Relaxed structures from a DFT study of these cases:
- a Ga vacancy near the interface of amorphous SiO2 on amorphous InGaZnO4
- a Ga vacancy with added H near the interface of amorphous SiO2 on amorphous InGaZnO4

They can include metastable forms and reference structures, such as a clean host or a free molecule. Learned potentials proposed many of the starting structures, and made any amorphous part.

A periodic cell (Ga19In20O150Si35Zn20, net moment 1 μB), relaxed in r2SCAN:
244
Lattice="11 0 0 0 11 0 0 0 26.3236" pbc="T T T"
O 6.879 4.555 -0.002
Si 9.335 10.1 0.104
O 4.736 10.29 0.129
O 7.64 9.979 0.17
O 6.722 1.902 0.395
O 9.767 0.565 0.489
O 1.555 7.467 0.541
Zn 8.838 2.166 0.65
O 4.644 3.764 0.582
Zn 0.464 5.773 0.612
Ga 6.295 0.166 0.734
O 2.146 2.516 0.741
O 2.072 10.431 0.817
In 5.424 5.808 0.954
O 9.562 6.019 1.024
O 10.027 9.034 1.147
O 6.687 7.463 1.161
In 8.68 7.583 1.936
Ga 0.907 8.739 1.915
Zn 3.007 3.887 1.98
In 1.864 1.014 2.203
O 9.064 3.227 2.236
O 1.068 4.745 2.245
O 6.069 10.821 2.498
Zn 4.591 9.421 2.643
O 4.3 5.42 2.693
Ga 10.692 3.63 2.936
O 2.648 8.47 2.857
O 10.925 7.497 3.127
O 0.718 10.291 3.138
O 6.026 2.873 3.178
O 3.489 10.941 3.307
O 0.495 2.056 3.427
O 3.172 2.553 3.441
Zn 7.878 2.516 3.552
Zn 3.639 7.013 3.728
O 8.196 8.599 3.681
Ga 5.566 4.534 3.793
O 7.031 5.65 3.915
Zn 0.788 5.931 3.932
Zn 7.396 10.322 3.899
In 5.018 1.233 3.975
O 5.122 8.242 4.15
Ga 2.222 9.869 4.177
O 8.571 0.835 4.275
O 10.343 4.571 4.557
In 10.651 0.596 4.701
Zn 6.819 7.459 4.778
In 9.959 8.181 4.87
O 2.412 6.168 4.983
Ga 2.557 2.22 5.156
O 6.1 10.918 5.265
O 1.803 0.556 5.414
In 8.375 5.024 5.448
O 4.779 4.607 5.457
O 7.316 3.173 5.598
O 2.737 9.005 5.705
O 10.828 9.782 5.763
O 4.271 1.919 5.926
O 8.53 7.062 5.9
Zn 4.986 9.346 5.89
O 0.218 6.987 6.213
O 10.119 1.856 6.336
O 1.854 3.565 6.256
Ga 3.157 4.957 6.284
In 7.93 1.244 6.405
Zn 10.846 3.664 6.387
Ga 1.958 7.524 6.523
Ga 5.641 3.472 6.712
O 6.148 7.944 6.792
O 8.294 10.289 7.037
O 9.421 4.82 7.323
In 2.06 10.453 7.263
O 3.227 6.429 7.439
O 6.55 4.927 7.638
Zn 10.105 9.8 7.598
O 4.293 10.11 7.606
Ga 4.562 0.928 7.652
O 6.144 1.835 7.65
Ga 10.142 6.579 7.691
Ga 7.559 8.729 7.688
O 3.954 3.896 7.877
Zn 5.33 6.562 7.926
O 1.681 8.54 8.204
O 2.818 1.226 8.257
Zn 10.356 1.614 8.35
Ga 2.364 2.992 8.43
O 9.264 8.101 8.366
O 0.38 10.966 8.415
O 8.461 2.17 8.454
Ga 7.969 4.078 8.611
O 0.544 3.191 8.699
O 0.461 5.989 8.88
O 6.972 9.244 9.38
Ga 6.841 1.522 9.546
In 2.366 6.89 9.452
O 4.656 7.46 9.568
In 4.894 9.524 9.746
O 5.138 0.662 9.751
Zn 4.777 4.035 9.767
Ga 10.761 4.489 9.838
O 6.564 3.385 9.897
O 8.952 4.637 10.04
Zn 1.003 9.63 9.992
O 3.096 3.017 10.231
O 3.627 5.501 10.615
In 8.625 9.039 10.637
O 2.939 10.04 10.666
O 10.297 10.309 10.672
In 3.183 1.062 10.846
O 7.85 1.08 11.016
O 1.496 7.979 11.088
O 0.712 4.979 11.347
O 6.571 5.867 11.278
O 10.066 2.68 11.382
Ga 4.797 6.703 11.478
Ga 10.52 0.9 11.627
In 8.006 3.158 11.632
Zn 2.514 4.222 11.613
O 9.205 7.3 11.557
O 1.311 1.332 11.861
O 4.771 8.492 12.036
O 7.037 5.169 12.296
In 0.13 6.891 12.291
O 7.524 9.422 12.441
O 5.834 2.746 12.46
In 2.713 8.952 12.735
Zn 0.015 3.822 12.776
Zn 7.907 0.372 12.883
O 3.711 1.145 12.9
O 9.902 0.07 13.235
O 4.452 5.8 13.192
Zn 8.524 7.917 13.319
Ga 5.856 9.268 13.436
O 6.044 0.183 13.515
Si 5.192 1.573 13.466
O 2.347 4.272 13.509
O 2.101 6.99 13.497
O 10.23 5.463 13.613
O 8.302 2.308 13.69
O 10.424 8.418 13.658
O 1.344 10.243 13.791
In 1.815 1.453 13.929
Si 2.977 5.709 13.973
In 5.637 4.2 14.088
Si 10.752 9.931 14.067
O 10.945 2.547 14.183
O 6.795 7.89 14.381
O 4.126 9.31 14.443
O 5.051 2.387 14.837
Si 9.446 2.548 14.835
Si 9.796 5.445 15.171
O 6.435 5.387 15.434
O 8.736 6.658 15.445
O 9.124 4.014 15.475
O 3.374 5.694 15.546
Si 7.101 6.812 15.583
O 10.292 10.093 15.614
O 2.214 1.948 15.819
Si 4.081 9.713 16.038
O 9.475 1.537 16.09
O 0.097 5.623 16.11
O 5.366 10.652 16.264
O 2.749 10.489 16.515
Si 9.418 0.014 16.607
O 7.849 10.647 16.642
O 4.443 3.792 17.022
O 6.684 7.41 17.025
O 4.257 8.441 17.004
Si 2.506 1.016 17.073
Si 3.583 5.145 17.06
Si 6.475 0.206 17.282
O 6.337 1.821 17.391
Si 0.578 5.475 17.632
O 2.104 4.928 17.699
Si 5.286 7.519 17.841
Si 4.98 2.56 17.908
O 3.799 1.459 17.96
O 4.467 6.138 17.991
O 1.278 1.063 18.123
O 9.997 10.792 18.094
O 0.53 6.967 18.271
O 10.588 4.516 18.488
O 6.311 10.633 18.792
Si 10.967 0.733 18.974
O 10.08 2.05 19.3
O 5.718 8.121 19.292
O 5.329 3.125 19.395
O 2.547 8.065 19.617
Si 1.085 7.368 19.719
Si 10.35 3.558 19.77
Si 5.784 9.628 19.924
O 0.397 0.02 20.353
O 3.13 4.108 20.442
O 4.253 9.933 20.374
O 0.09 8.405 20.462
O 1.24 6.033 20.611
O 0.671 3.499 20.694
Si 4.705 3.875 20.662
O 9.122 4.097 20.708
O 5.33 5.357 20.891
Si 3.271 8.768 20.892
Si 1.756 4.596 21.11
Si 0.573 9.726 21.284
O 6.643 9.768 21.282
O 4.025 7.61 21.752
O 2.108 9.485 21.758
O 4.94 3.007 22.008
Si 5.027 6.39 22.096
Si 8.813 3.958 22.288
O 7.521 3.031 22.541
O 6.47 6.985 22.476
O 10.732 9.919 22.628
O 1.917 4.717 22.709
Si 6.675 10.362 22.807
O 6.013 0.838 22.891
O 8.899 8.055 22.865
Si 6.079 2.437 22.996
O 10.141 3.411 23.032
O 8.536 5.411 23.02
O 8.25 10.606 23.135
Si 7.864 6.885 23.241
O 4.386 5.535 23.346
Si 9.4 9.516 23.4
Si 2.929 5.045 23.909
O 6.007 9.379 23.883
O 5.753 2.908 24.518
Si 10.565 3.425 24.6
O 2.385 6.331 24.75
O 0.734 2.334 24.834
O 2.968 3.679 24.799
O 7.609 6.929 24.855
O 9.732 9.492 24.976
O 2.839 9.072 25.103
O 2.996 0.914 25.154
O 10.912 4.915 25.195
Si 2.242 2.359 25.445
O 9.136 3.163 25.365
In 8.716 5.266 25.663
Si 2.76 7.561 25.737
In 6.204 8.445 25.663
Si 3.145 10.464 25.923
Si 5.942 3.221 26.092
O 4.315 7.283 26.229

A periodic cell (Ga19In20O150Si35Zn20, net moment 1 μB), relaxed in r2SCAN:
244
Lattice="11 0 0 0 11 0 0 0 26.3236" pbc="T T T"
O 6.875 4.564 0.012
Si 9.33 10.111 0.098
O 7.633 9.992 0.163
O 4.701 10.295 0.203
O 6.705 1.913 0.383
O 9.757 0.575 0.492
O 4.629 3.785 0.578
Zn 0.469 5.777 0.62
O 1.55 7.475 0.558
Ga 6.292 0.179 0.739
Zn 8.825 2.176 0.664
O 2.108 2.537 0.733
O 2.028 10.44 0.819
In 5.433 5.82 0.976
O 9.571 6.014 1.047
O 10.022 9.041 1.139
O 6.723 7.457 1.166
Ga 0.884 8.768 1.925
Zn 3.005 3.911 1.964
In 8.711 7.583 1.979
In 1.842 1.038 2.198
O 9.079 3.2 2.261
O 1.069 4.77 2.267
O 6.081 10.856 2.508
Zn 4.556 9.461 2.579
O 4.313 5.439 2.708
O 2.592 8.494 2.87
Ga 10.684 3.668 2.965
O 0.697 10.339 3.146
O 6.051 2.912 3.181
O 10.876 7.533 3.158
O 3.474 10.956 3.288
O 3.193 2.551 3.378
O 0.538 2.117 3.504
Zn 7.894 2.559 3.621
Zn 3.617 7.04 3.709
O 8.185 8.612 3.709
Ga 5.578 4.558 3.819
In 5.014 1.263 3.929
Zn 7.375 10.337 3.928
O 7.05 5.68 3.957
Zn 0.772 5.969 3.952
O 5.096 8.287 4.075
Ga 2.21 9.902 4.191
O 8.565 0.838 4.303
O 10.267 4.651 4.546
In 10.649 0.602 4.712
Zn 6.759 7.488 4.741
In 9.935 8.206 4.93
O 2.411 6.21 4.983
Ga 2.493 2.249 5.071
O 6.059 10.951 5.288
O 1.82 0.56 5.424
O 4.808 4.654 5.479
O 7.32 3.179 5.634
In 8.301 5.097 5.569
O 2.755 9.026 5.712
O 4.241 1.954 5.849
O 10.862 9.793 5.787
Zn 4.957 9.326 5.865
O 8.446 7.191 6.013
O 1.805 3.625 6.089
O 0.217 6.992 6.237
O 10.129 1.889 6.319
Zn 10.848 3.703 6.289
Ga 3.145 4.945 6.277
In 7.922 1.226 6.424
Ga 1.974 7.533 6.517
O 6.062 7.901 6.745
Ga 5.627 3.52 6.781
O 8.303 10.225 6.987
O 9.48 4.846 7.334
In 2.076 10.46 7.287
Ga 4.567 0.93 7.423
O 3.228 6.436 7.434
Ga 7.633 8.563 7.532
O 6.641 4.945 7.622
Zn 10.11 9.828 7.628
O 4.326 10.125 7.6
O 6.115 1.837 7.698
O 3.929 3.915 7.8
Ga 10.267 6.561 7.789
Zn 5.305 6.523 7.935
O 1.693 8.536 8.213
O 2.926 1.215 8.295
Zn 10.431 1.661 8.291
O 8.493 2.151 8.428
O 9.359 8.081 8.401
O 0.405 10.992 8.421
Ga 2.509 2.99 8.538
Ga 8.033 4.066 8.597
O 0.678 3.158 8.727
O 0.568 5.922 8.93
O 7.005 9.068 9.253
In 2.444 6.871 9.462
Ga 6.891 1.49 9.576
O 4.639 7.435 9.59
In 4.972 9.507 9.686
O 6.706 3.361 9.936
Ga 10.866 4.391 9.893
O 5.28 0.584 9.978
O 9.048 4.631 10.014
Zn 1.021 9.58 9.982
O 3.164 2.956 10.341
Zn 4.956 3.749 10.512
In 8.633 8.93 10.535
O 2.978 9.956 10.628
O 10.291 10.224 10.635
O 3.736 5.423 10.685
In 3.217 0.96 10.842
O 8.04 1.136 10.999
O 1.515 7.938 11.09
O 10.261 2.713 11.344
O 6.617 5.842 11.335
O 0.762 4.991 11.394
Ga 10.504 0.857 11.532
Ga 4.826 6.693 11.51
O 9.194 7.234 11.542
In 8.228 3.225 11.571
Zn 2.539 4.237 11.661
O 1.316 1.151 11.824
O 4.783 8.464 12.059
O 5.588 2.815 12.329
O 7.089 5.114 12.336
In 0.129 6.891 12.288
O 7.5 9.405 12.346
In 2.725 8.938 12.719
Zn 7.907 0.349 12.791
O 3.663 1.079 12.939
Zn 0.157 3.864 12.885
O 9.886 0.075 13.187
O 4.466 5.795 13.242
Zn 8.49 7.917 13.256
O 6.051 0.225 13.411
Si 5.142 1.587 13.402
Ga 5.862 9.29 13.407
O 2.108 7.006 13.514
O 8.273 2.412 13.604
O 2.321 4.302 13.557
O 10.235 5.47 13.63
O 10.371 8.407 13.625
O 1.309 10.178 13.809
In 1.748 1.34 13.903
Si 2.982 5.733 14.008
Si 10.701 9.916 14.034
In 5.695 4.219 14.099
O 10.919 2.513 14.182
O 6.834 7.94 14.391
O 4.139 9.336 14.434
O 5.17 2.388 14.787
Si 9.401 2.57 14.79
Si 9.797 5.456 15.189
O 6.437 5.441 15.445
O 9.116 4.022 15.473
O 8.754 6.671 15.489
O 3.356 5.746 15.581
Si 7.123 6.857 15.599
O 10.218 10.089 15.571
O 2.248 1.932 15.749
O 9.353 1.522 16.011
Si 4.078 9.728 16.029
O 0.112 5.598 16.115
O 5.345 10.692 16.258
O 2.739 10.49 16.515
Si 9.365 0.015 16.577
O 7.81 10.621 16.692
Si 2.504 1.033 17.035
O 4.453 3.814 16.991
O 6.693 7.452 17.04
O 4.263 8.458 16.999
Si 3.59 5.168 17.074
Si 6.443 0.222 17.301
O 6.33 1.84 17.402
Si 0.587 5.467 17.641
O 2.117 4.931 17.724
Si 5.29 7.543 17.848
O 3.784 1.491 17.935
Si 4.97 2.587 17.899
O 4.482 6.154 18.004
O 10.002 10.821 18.043
O 1.263 1.116 18.068
O 0.519 6.963 18.268
O 10.596 4.508 18.494
O 6.247 10.666 18.814
Si 10.972 0.748 18.935
O 10.078 2.049 19.299
O 5.701 8.146 19.304
O 5.297 3.161 19.386
O 2.521 8.056 19.631
Si 1.053 7.368 19.723
Si 10.35 3.554 19.776
Si 5.742 9.649 19.944
O 0.425 0.012 20.294
O 0.053 8.413 20.449
O 4.208 9.937 20.392
O 3.117 4.155 20.461
O 1.188 6.039 20.625
O 0.668 3.497 20.709
Si 4.691 3.903 20.666
O 9.115 4.091 20.702
O 5.336 5.375 20.904
Si 3.236 8.764 20.908
Si 1.733 4.613 21.127
Si 0.543 9.737 21.261
O 6.597 9.789 21.307
O 4.002 7.612 21.767
O 2.064 9.47 21.771
O 4.926 3.019 22
Si 5.016 6.403 22.11
Si 8.798 3.965 22.282
O 7.505 3.037 22.536
O 6.449 7.013 22.502
O 10.677 9.972 22.582
O 1.895 4.744 22.725
Si 6.633 10.378 22.834
O 5.978 0.856 22.915
O 8.884 8.075 22.862
Si 6.06 2.456 22.998
O 10.121 3.422 23.036
O 8.522 5.426 22.99
Si 7.859 6.895 23.238
O 8.209 10.618 23.159
O 4.374 5.537 23.352
Si 9.376 9.541 23.392
Si 2.92 5.05 23.921
O 5.964 9.404 23.919
O 5.741 2.945 24.515
Si 10.55 3.432 24.603
O 0.719 2.335 24.818
O 2.958 3.672 24.791
O 2.393 6.328 24.782
O 7.622 6.932 24.855
O 9.734 9.517 24.964
O 2.837 9.075 25.122
O 2.986 0.916 25.17
O 10.906 4.92 25.2
Si 2.223 2.361 25.441
O 9.125 3.173 25.375
In 8.715 5.277 25.688
In 6.222 8.438 25.676
Si 2.761 7.566 25.763
Si 3.124 10.468 25.946
Si 5.929 3.239 26.092
O 4.319 7.299 26.259

A periodic cell (Ga19In20O150Si35Zn20, net moment 1 μB), relaxed in r2SCAN:
244
Lattice="11 0 0 0 11 0 0 0 26.3236" pbc="T T T"
Si 9.328 10.11 0.085
O 7.632 9.991 0.155
O 4.709 10.3 0.213
O 6.718 1.918 0.381
O 9.752 0.58 0.454
O 1.562 7.488 0.547
O 4.643 3.784 0.589
Zn 0.486 5.79 0.607
Ga 6.302 0.187 0.74
Zn 8.833 2.178 0.668
O 2.146 2.547 0.755
O 2.036 10.453 0.83
In 5.44 5.819 0.964
O 9.588 6.025 1.04
O 10.025 9.058 1.142
O 6.737 7.453 1.168
Ga 0.908 8.79 1.911
Zn 3.021 3.916 2.003
In 8.728 7.586 1.983
In 1.876 1.059 2.223
O 9.063 3.244 2.239
O 1.085 4.786 2.254
O 6.11 10.865 2.509
Zn 4.59 9.478 2.577
O 4.335 5.446 2.708
Ga 10.681 3.691 2.933
O 2.619 8.507 2.854
O 10.896 7.553 3.143
O 6.056 2.909 3.186
O 0.728 10.346 3.154
O 3.507 10.974 3.295
O 0.502 2.12 3.43
O 3.209 2.57 3.447
Zn 7.913 2.571 3.611
Zn 3.642 7.054 3.7
O 8.197 8.589 3.734
Ga 5.598 4.562 3.817
Zn 0.796 5.987 3.932
Zn 7.419 10.341 3.906
In 5.047 1.263 3.984
O 7.061 5.698 3.986
O 5.108 8.304 4.077
Ga 2.245 9.904 4.177
O 8.607 0.845 4.284
O 10.278 4.678 4.519
In 10.692 0.627 4.694
Zn 6.762 7.497 4.753
In 9.968 8.231 4.918
O 2.434 6.223 4.966
Ga 2.597 2.266 5.173
O 6.118 10.932 5.269
O 1.85 0.598 5.432
O 4.82 4.641 5.473
O 7.363 3.172 5.593
In 8.296 5.099 5.599
O 2.784 9.053 5.705
O 10.889 9.82 5.782
Zn 4.986 9.367 5.87
O 4.305 1.935 5.963
O 1.84 3.648 6.132
O 8.543 7.183 6.086
Zn 10.878 3.735 6.214
O 0.253 7.025 6.209
O 10.188 1.916 6.306
Ga 3.171 4.982 6.281
In 7.98 1.237 6.398
Ga 2.001 7.564 6.502
O 6.107 7.912 6.726
Ga 5.637 3.484 6.758
O 8.345 10.246 6.977
O 9.527 4.831 7.333
In 2.128 10.508 7.275
O 3.241 6.474 7.42
Ga 7.659 8.6 7.526
O 6.692 4.921 7.581
Zn 10.15 9.868 7.621
O 4.319 10.138 7.605
Ga 4.648 0.942 7.698
O 6.228 1.844 7.66
Ga 10.217 6.614 7.707
O 3.981 3.969 7.818
Zn 5.345 6.508 7.929
O 1.713 8.588 8.203
Zn 10.535 1.721 8.27
O 0.454 0.022 8.425
O 2.931 1.271 8.395
O 8.595 2.124 8.431
O 9.369 8.134 8.427
Ga 2.583 3.079 8.61
Ga 8.06 4.036 8.601
O 0.751 3.204 8.833
O 0.523 6.035 8.899
O 7.016 9.148 9.236
In 2.416 6.956 9.447
Ga 7.011 1.438 9.538
O 4.699 7.42 9.561
In 4.969 9.478 9.678
O 5.301 0.6 9.769
Ga 10.86 4.529 9.813
O 6.787 3.267 9.892
O 9.049 4.655 10.023
Zn 1.032 9.633 9.969
O 3.3 3.027 10.405
In 8.636 8.984 10.502
O 3.014 9.984 10.632
O 10.29 10.242 10.618
Zn 5.106 3.77 10.652
O 3.44 5.627 10.712
In 3.181 1.002 10.827
O 8.079 1.055 11.024
O 1.447 8.02 11.116
O 6.24 5.45 11.263
O 10.136 2.701 11.448
O 0.672 4.984 11.399
Ga 10.427 0.855 11.546
Ga 4.787 6.633 11.498
O 9.177 7.258 11.537
In 8.116 3.258 11.64
Zn 2.49 4.273 11.654
O 1.263 1.204 11.798
O 4.766 8.411 12.07
O 5.66 2.627 12.258
In 0.156 6.878 12.332
O 7.502 9.374 12.345
O 7.075 5.047 12.416
In 2.709 8.911 12.715
Zn 7.875 0.341 12.85
O 3.637 1.026 12.93
Zn 0.091 3.839 12.868
O 9.85 0.033 13.193
O 4.386 5.692 13.245
Zn 8.421 7.84 13.234
O 6.017 0.145 13.44
Si 5.127 1.532 13.388
Ga 5.812 9.235 13.427
O 2.071 6.972 13.523
O 2.198 4.267 13.552
O 10.199 5.457 13.638
O 10.298 8.371 13.625
O 8.219 2.296 13.666
O 1.267 10.152 13.784
In 1.719 1.33 13.883
In 5.781 4.209 14.008
Si 2.921 5.67 14.019
Si 10.665 9.879 14.035
O 10.876 2.493 14.18
O 6.817 7.909 14.386
O 4.098 9.281 14.446
O 5.148 2.406 14.726
Si 9.367 2.517 14.817
Si 9.754 5.418 15.194
O 9.055 3.986 15.451
O 6.344 5.429 15.472
O 8.704 6.626 15.491
O 3.265 5.713 15.596
Si 7.075 6.819 15.611
O 10.199 10.052 15.578
O 2.219 1.899 15.734
Si 4.037 9.689 16.039
O 9.389 1.498 16.061
O 0.06 5.548 16.131
O 5.312 10.647 16.253
O 2.697 10.459 16.506
Si 9.352 10.976 16.594
O 7.787 10.611 16.666
Si 2.466 1.002 17.025
O 4.401 3.773 16.993
O 6.652 7.453 17.035
O 4.214 8.43 17.021
Si 3.548 5.131 17.075
Si 6.414 0.189 17.288
O 6.286 1.805 17.384
O 2.081 4.894 17.746
Si 0.551 5.426 17.655
O 3.746 1.45 17.929
Si 4.929 2.551 17.895
Si 5.251 7.512 17.853
O 1.215 1.089 18.043
O 4.453 6.117 17.997
O 9.969 10.768 18.067
O 0.482 6.926 18.275
O 10.563 4.464 18.506
O 6.235 10.626 18.8
Si 10.947 0.708 18.941
O 10.057 2.005 19.323
O 5.674 8.111 19.309
O 5.269 3.117 19.381
O 2.498 8.02 19.626
Si 1.029 7.334 19.726
Si 10.335 3.513 19.794
Si 5.721 9.62 19.938
O 0.435 10.975 20.288
O 4.185 9.91 20.376
O 3.107 4.13 20.47
O 0.035 8.382 20.455
O 1.168 6.005 20.628
O 0.661 3.462 20.715
Si 4.682 3.873 20.663
O 9.105 4.057 20.72
O 5.333 5.346 20.889
Si 3.222 8.73 20.898
Si 1.722 4.584 21.134
Si 0.537 9.704 21.262
O 6.575 9.771 21.299
O 4.002 7.585 21.75
O 2.055 9.428 21.773
O 4.929 2.997 21.999
Si 5.018 6.377 22.094
Si 8.798 3.94 22.303
O 6.453 6.987 22.483
O 7.507 3.01 22.561
O 10.671 9.956 22.579
O 1.889 4.726 22.731
Si 6.622 10.357 22.828
O 5.971 0.835 22.92
O 8.883 8.053 22.85
Si 6.056 2.435 23.006
O 10.13 3.406 23.047
O 8.52 5.405 23.002
O 8.2 10.593 23.146
Si 7.856 6.877 23.234
O 4.376 5.519 23.339
Si 9.369 9.519 23.386
Si 2.92 5.051 23.919
O 5.957 9.377 23.911
O 5.726 2.926 24.519
Si 10.564 3.435 24.614
O 0.734 2.343 24.848
O 2.964 3.688 24.807
O 2.402 6.346 24.762
O 7.618 6.927 24.849
O 9.723 9.492 24.958
O 2.848 9.091 25.124
O 3.001 0.927 25.183
O 10.919 4.93 25.194
O 9.139 3.183 25.385
Si 2.24 2.373 25.463
In 8.723 5.281 25.689
In 6.231 8.437 25.679
Si 2.773 7.577 25.752
Si 3.133 10.478 25.956
Si 5.933 3.237 26.091
O 4.329 7.301 26.249
O 6.876 4.568 26.313

A periodic cell (Ga19In20O150Si35Zn20, charge +1), relaxed in r2SCAN:
244
Lattice="11 0 0 0 11 0 0 0 26.3236" pbc="T T T"
O 6.865 4.549 0.017
Si 9.296 10.125 0.117
O 7.599 9.995 0.202
O 6.681 1.911 0.416
O 4.625 10.305 0.361
O 9.725 0.583 0.533
O 4.611 3.786 0.581
Zn 0.455 5.796 0.622
O 1.542 7.484 0.563
Zn 8.805 2.194 0.692
O 2.06 2.574 0.742
Ga 6.278 0.181 0.789
O 1.919 10.441 0.818
In 5.432 5.817 0.951
O 9.56 6.017 1.084
O 6.741 7.441 1.185
O 9.99 9.052 1.157
Zn 2.982 3.955 1.942
Ga 0.845 8.827 1.893
In 8.709 7.589 2.042
In 1.764 1.08 2.183
O 9.088 3.192 2.31
O 1.054 4.819 2.297
Zn 4.501 9.517 2.49
O 6.101 10.918 2.581
O 4.32 5.473 2.698
O 2.505 8.541 2.871
Ga 10.673 3.726 3.005
O 3.424 0.012 3.21
O 6.063 2.99 3.188
O 10.804 7.582 3.176
O 0.639 10.405 3.164
O 3.173 2.617 3.359
O 0.552 2.189 3.576
Zn 3.551 7.071 3.622
Zn 7.884 2.584 3.661
In 4.96 1.339 3.831
Ga 5.587 4.63 3.823
O 8.129 8.638 3.808
O 7.089 5.731 4.002
Zn 0.73 6.039 3.978
O 5.032 8.32 3.976
Zn 7.287 10.379 4.087
Ga 2.185 9.966 4.171
O 8.515 0.865 4.405
O 10.268 4.685 4.608
In 10.642 0.656 4.734
Zn 6.672 7.514 4.669
Ga 2.488 2.315 5.05
O 2.412 6.236 4.957
In 9.928 8.298 4.956
O 1.873 0.609 5.408
O 5.793 10.982 5.361
O 4.854 4.778 5.501
In 8.296 5.148 5.643
O 7.335 3.222 5.655
O 2.745 9.071 5.685
O 4.316 2.141 5.764
Zn 4.841 9.228 5.82
O 10.894 9.863 5.819
O 1.882 3.644 6.206
Ga 3.177 5.025 6.248
O 0.249 7.054 6.192
O 8.607 7.207 6.222
O 10.183 1.934 6.372
Zn 10.883 3.763 6.351
In 8.03 1.34 6.52
Ga 1.98 7.588 6.511
O 6.12 7.907 6.626
Ga 5.639 3.519 6.728
O 8.31 10.274 6.918
Ga 4.725 0.802 7.06
In 2.107 10.518 7.295
O 9.494 4.869 7.399
O 3.241 6.487 7.412
Ga 7.659 8.616 7.497
O 6.657 4.968 7.626
Zn 10.125 9.932 7.643
O 4.357 10.07 7.599
O 6.14 1.795 7.685
Ga 10.191 6.682 7.692
O 4.027 3.974 7.871
Zn 5.349 6.596 7.884
O 3.075 1.239 8.063
O 1.72 8.597 8.204
Zn 10.448 1.722 8.383
Ga 2.517 2.933 8.406
O 0.443 0.065 8.462
O 8.517 2.202 8.489
O 9.412 8.223 8.459
O 0.695 3.223 8.712
Ga 8.019 4.094 8.659
O 0.518 6.063 8.874
O 7.011 9.089 9.206
In 2.447 6.933 9.439
Ga 6.791 1.52 9.589
O 4.683 7.446 9.55
In 4.965 9.516 9.661
Zn 4.831 4.059 9.776
Ga 10.863 4.549 9.764
O 6.613 3.393 9.901
Zn 1.058 9.615 9.986
O 5.294 0.537 10.101
O 9.053 4.591 10.093
O 3.198 2.945 10.224
In 8.658 8.97 10.481
O 3.651 5.485 10.596
O 2.966 10.003 10.649
O 10.334 10.247 10.66
In 3.323 1.006 10.896
O 7.972 1.117 10.985
O 1.512 7.947 11.092
O 0.743 4.934 11.338
O 6.619 5.844 11.321
O 10.128 2.612 11.445
Ga 4.868 6.636 11.488
O 9.23 7.263 11.524
Ga 10.585 0.819 11.627
Zn 2.567 4.176 11.57
In 8.061 3.204 11.656
O 1.373 1.282 11.868
O 4.785 8.417 12.056
In 0.183 6.842 12.307
O 7.543 9.388 12.314
O 5.83 2.635 12.414
O 7.104 5.103 12.383
In 2.744 8.903 12.718
Zn 7.939 0.329 12.809
Zn 0.122 3.778 12.784
O 3.751 1.027 12.982
O 9.902 0.008 13.216
O 4.436 5.702 13.173
Zn 8.488 7.865 13.216
Ga 5.853 9.229 13.418
O 6.126 0.119 13.536
Si 5.241 1.502 13.483
O 2.295 4.223 13.468
O 2.108 6.939 13.491
O 10.262 5.396 13.598
O 10.379 8.351 13.625
O 8.306 2.25 13.666
O 1.324 10.161 13.783
In 1.837 1.352 13.943
In 5.722 4.171 14.017
Si 2.968 5.641 13.962
Si 10.729 9.856 14.058
O 10.951 2.492 14.161
O 6.862 7.893 14.338
O 4.147 9.284 14.443
O 5.157 2.366 14.829
Si 9.447 2.493 14.817
Si 9.803 5.392 15.158
O 9.112 3.96 15.437
O 6.39 5.405 15.406
O 8.742 6.601 15.421
O 3.344 5.636 15.532
Si 7.115 6.798 15.561
O 10.249 10.015 15.595
O 2.225 1.944 15.809
Si 4.088 9.7 16.038
O 9.497 1.475 16.059
O 0.094 5.555 16.107
O 5.364 10.647 16.276
O 2.746 10.486 16.474
Si 9.412 10.958 16.606
O 7.84 10.63 16.671
O 4.434 3.759 17.017
O 6.683 7.433 16.982
O 4.246 8.434 17.013
Si 2.508 1.002 17.07
Si 3.584 5.119 17.052
Si 6.467 0.19 17.312
O 6.334 1.805 17.424
Si 0.572 5.438 17.638
O 2.109 4.925 17.71
Si 5.293 7.507 17.826
Si 4.973 2.546 17.925
O 3.796 1.436 17.96
O 4.49 6.116 17.956
O 1.271 1.048 18.101
O 10.019 10.746 18.08
O 0.479 6.932 18.267
O 10.596 4.461 18.488
O 6.296 10.613 18.819
Si 10.972 0.701 18.968
O 10.079 2.009 19.297
O 5.726 8.097 19.282
O 5.293 3.122 19.411
O 2.495 8.014 19.616
Si 1.022 7.34 19.72
Si 10.351 3.515 19.778
Si 5.748 9.598 19.934
O 4.201 9.887 20.334
O 0.413 10.994 20.343
O 3.115 4.162 20.468
O 0.04 8.393 20.459
O 1.152 6.009 20.621
O 0.669 3.464 20.712
Si 4.685 3.884 20.679
O 9.113 4.05 20.7
O 5.354 5.347 20.916
Si 3.228 8.727 20.879
Si 1.721 4.595 21.13
Si 0.544 9.703 21.285
O 6.559 9.738 21.325
O 4.002 7.584 21.741
O 2.074 9.435 21.764
O 4.901 3.006 22.021
Si 5.016 6.384 22.108
Si 8.785 3.944 22.279
O 7.489 3.024 22.543
O 6.435 7.013 22.524
O 10.699 9.927 22.625
O 1.881 4.74 22.73
Si 6.623 10.362 22.837
O 5.968 0.839 22.905
O 8.879 8.059 22.882
Si 6.046 2.438 23.002
O 8.511 5.412 22.97
O 10.103 3.41 23.05
O 8.205 10.601 23.13
Si 7.856 6.874 23.236
O 4.367 5.528 23.355
Si 9.368 9.528 23.402
Si 2.91 5.049 23.92
O 5.961 9.425 23.968
O 5.729 2.914 24.527
Si 10.535 3.429 24.613
O 0.705 2.33 24.824
O 2.945 3.675 24.799
O 2.396 6.33 24.79
O 7.622 6.903 24.859
O 9.685 9.528 24.985
O 2.978 0.922 25.229
O 10.892 4.919 25.215
O 2.84 9.088 25.153
O 9.116 3.172 25.4
Si 2.203 2.373 25.45
In 8.713 5.275 25.718
In 6.262 8.41 25.681
Si 2.76 7.568 25.77
Si 3.076 10.471 25.996
Si 5.911 3.228 26.098
O 4.322 7.311 26.272
